Relaxed structures from a DFT study of gaseous Au(NH3); name: amminegold

They can include metastable forms and fragments. An ion may have rearranged or come apart. Learned potentials proposed many of the starting structures.

The neutral form of Au(NH3) (1 Au, 3 H and 1 N atoms, doublet), relaxed in ωB97X-D3(BJ):
5
pbc="F F F"
Au -0.373 -0.775 1.882
N 0.046 0.097 -0.234
H -0.734 0.669 -0.534
H 0.884 0.666 -0.214
H 0.177 -0.656 -0.899

The cation of Au(NH3) (1 Au, 3 H and 1 N atoms, charge +1, singlet), relaxed in ωB97X-D3(BJ):
5
pbc="F F F"
Au -0.371 -0.713 1.706
N 0.039 0.075 -0.179
H -0.715 0.684 -0.492
H 0.898 0.621 -0.167
H 0.149 -0.667 -0.868

The anion of Au(NH3) (1 Au, 3 H and 1 N atoms, charge -1, singlet), relaxed in ωB97X-D3(BJ):
5
pbc="F F F"
Au -1.042 -0.426 2.473
N 0.122 0.202 -0.883
H 0.549 -0.718 -0.954
H 0.865 0.819 -0.567
H -0.495 0.123 -0.068
